Relaxed crystal structures

Fe(OH)3·H2O (Pc), relaxed in r2SCAN+U+rVV10:
{"group": "Pc", "cell": {"a": 5.522, "b": 4.761, "c": 5.725, "beta": 112.66}, "sites": [["Fe", "2a", 0, 0.7447, 0], ["O", "2a", 0.8562, 0.964, 0.6667], ["O", "2a", 0.1685, 0.4599, 0.8403], ["O", "2a", 0.3363, 0.9948, 0.1122], ["O", "2a", 0.6859, 0.5073, 0.8966], ["H", "2a", 0.7929, 0.8061, 0.544], ["H", "2a", 0.3421, 0.5234, 0.8511], ["H", "2a", 0.5119, 0.9606, 0.1125], ["H", "2a", 0.2777, 0.1736, 1.0161], ["H", "2a", 0.6385, 0.4747, 0.7173]]}

Fe(OH)3·H2O (Pc), relaxed in r2SCAN+U+rVV10:
{"group": "Pn", "cell": {"a": 4.781, "b": 5.454, "c": 5.701, "beta": 89.87}, "sites": [["Fe", "2a", 0, 0.013, 0], ["O", "2a", 0.1914, 0.334, -0.0182], ["O", "2a", 0.788, 0.6642, 0.0207], ["O", "2a", 0.7366, 0.1458, 0.253], ["O", "2a", 0.7358, 0.129, 0.7574], ["H", "2a", 0.3257, 0.3596, 0.1058], ["H", "2a", -0.0598, 0.538, 0.0026], ["H", "2a", 0.8575, 0.255, 0.3413], ["H", "2a", 0.6055, 0.2285, 0.8469], ["H", "2a", 0.7322, 0.6481, 0.1878]]}

Fe(OH)3·H2O (P1), relaxed in r2SCAN+U+rVV10:
{"group": "P1", "cell": {"a": 4.74, "b": 5.271, "c": 5.689, "alpha": 96.39, "beta": 91.3, "gamma": 91.38}, "sites": [["Fe", "1a", 0, 0, 0], ["Fe", "1a", 0.4834, 0.9951, 0.49], ["O", "1a", 0.1969, 0.8347, 0.2499], ["O", "1a", 0.2359, 0.3132, 0.0428], ["O", "1a", 0.2686, 0.3139, 0.534], ["O", "1a", 0.2725, 0.8343, 0.7539], ["O", "1a", 0.687, 0.6436, 0.4427], ["O", "1a", 0.7056, 0.1175, 0.225], ["O", "1a", 0.7339, 0.651, 0.9508], ["O", "1a", 0.7802, 0.1393, 0.731], ["H", "1a", 0.1662, 0.3379, 0.3889], ["H", "1a", 0.1751, 0.687, 0.6673], ["H", "1a", 0.2272, 0.6564, 0.189], ["H", "1a", 0.2687, 0.3569, 0.8843], ["H", "1a", 0.5482, 0.5069, 0.4722], ["H", "1a", 0.552, 0.709, 0.8856], ["H", "1a", 0.5545, 0.1979, 0.1376], ["H", "1a", 0.731, 0.6142, 0.2746], ["H", "1a", 0.768, 0.4822, 0.8658], ["H", "1a", 0.9386, 0.1913, 0.6364]]}
